Relaxed surfaces of NaBiTe2 (R-3m)

Miller indices refer to the conventional cell with roughly a = 4.5 Å, c = 22.7 Å. A slab's termination, or an adsorbate's site, needn't be the most stable one. Unless it was free, the lattice is the bulk crystal's, which may come from another functional.

A (10-14) slab (5 Bi, 5 Na and 10 Te atoms), relaxed in r2SCAN:
20
Lattice="4.484 0 0 0 9.1797 0 0 0 27.7491" pbc="T T F"
Te 0 5.011 7.406
Te 0 0.286 7.527
Na 2.242 2.629 7.514
Bi 2.242 7.102 7.656
Bi 0 0.333 10.561
Na 0 4.844 10.598
Te 2.242 7.213 10.583
Te 2.242 2.479 10.73
Te 0 0.169 13.846
Bi 2.242 2.399 13.875
Te 0 4.63 13.903
Na 2.242 6.989 13.875
Te 2.242 2.32 17.019
Bi 0 4.466 17.188
Te 2.242 6.766 17.166
Na 0 9.135 17.151
Bi 2.242 6.877 20.093
Na 2.242 2.17 20.236
Te 0 4.513 20.222
Te 0 8.968 20.343

A (10-17) slab (12 Bi, 12 Na and 24 Te atoms), relaxed in r2SCAN:
48
Lattice="8.9681 0 0 -2.242 11.8135 0 0 0 29.7701" pbc="T T F"
Na 6.73 11.45 7.662
Te 0.031 9.516 8.093
Te 4.458 9.515 8.085
Bi 6.731 7.48 8.834
Bi 2.24 7.226 8.913
Te 0.007 5.225 9.202
Te 4.481 5.238 9.216
Na 2.263 3.152 9.985
Na 6.71 3.155 10.053
Te 0.004 0.823 10.509
Te 4.481 0.79 10.524
Bi 0.014 10.474 10.981
Bi 4.47 10.475 10.961
Te 6.726 8.285 11.647
Te 2.242 8.282 11.664
Na -0.026 5.922 12.341
Na 4.509 5.927 12.348
Te 2.239 3.693 13.133
Te 6.728 3.678 13.137
Bi 4.498 1.498 13.593
Bi -0.018 1.519 13.699
Te 0.002 11.174 14.195
Te 4.481 11.171 14.192
Na 2.225 8.929 14.896
Na 6.744 8.942 14.874
Te -0.002 6.697 15.575
Te 4.487 6.7 15.578
Bi 2.26 4.538 16.071
Bi 6.712 4.56 16.177
Te 0.003 2.364 16.638
Te 4.482 2.38 16.633
Na 2.268 0.135 17.429
Na 6.701 0.13 17.422
Te 2.242 9.586 18.123
Te 6.726 9.589 18.106
Bi -0.014 7.397 18.789
Bi 4.499 7.396 18.809
Te 6.729 5.268 19.246
Te 2.238 5.235 19.261
Na 4.5 2.903 19.718
Na -0.021 2.905 19.785
Te 2.235 0.833 20.568
Te 6.729 0.819 20.555
Bi 2.237 10.391 20.936
Bi 6.728 10.645 20.857
Te -0.031 8.355 21.677
Te 4.51 8.356 21.685
Na 2.238 6.421 22.108

A (0001) slab (4 Bi, 4 Na and 8 Te atoms), relaxed in r2SCAN:
16
Lattice="4.484 0 0 0 7.7666 0 0 0 29.9801" pbc="T T F"
Na 0 0.002 7.995
Te 0 2.66 9.351
Te 2.242 6.408 9.399
Bi 2.242 1.316 11.051
Bi 0 5.186 11.336
Te 0 0.011 12.982
Te 2.242 3.862 13.037
Na 2.242 6.538 14.914
Na 0 2.523 15.066
Te 0 5.199 16.943
Te 2.242 1.283 16.998
Bi 2.242 3.875 18.644
Bi 0 7.745 18.929
Te 0 2.654 20.581
Te 2.242 6.401 20.629
Na 2.242 1.292 21.985

A (10-11) slab (8 Bi, 8 Na and 16 Te atoms), relaxed in r2SCAN:
32
Lattice="8.01 0 0 2.5102 8.6096 0 0 0 30.1315" pbc="T T F"
Na 2.758 8.567 7.825
Te 2.813 1.522 8.256
Te 4.004 5.845 8.327
Bi 6.248 7.516 9.382
Bi 5.124 3.194 9.513
Te 6.575 0.479 10.31
Te 7.811 4.691 10.322
Na 1.276 2 11.05
Na 2.469 6.267 11.108
Te 3.995 3.495 12.197
Te 5.273 7.819 12.156
Bi 6.684 5.084 13.053
Bi 5.367 0.749 13.15
Te 9.128 6.676 14.103
Te 7.851 2.392 14.192
Na 3.767 8.229 15.024
Na 2.508 3.953 15.108
Te 3.924 1.181 15.939
Te 5.158 5.507 16.029
Bi 6.408 2.824 16.981
Bi 7.602 7.099 17.079
Te 7.78 0.078 17.935
Te 9.012 4.363 17.976
Na 3.807 5.916 19.024
Na 2.489 1.573 19.082
Te 5.2 3.094 19.822
Te 6.474 7.491 19.81
Bi 6.651 0.379 20.619
Bi 8.037 4.666 20.75
Te 2.272 6.337 21.804
Te 0.952 2.051 21.876
Na 3.517 3.615 22.307
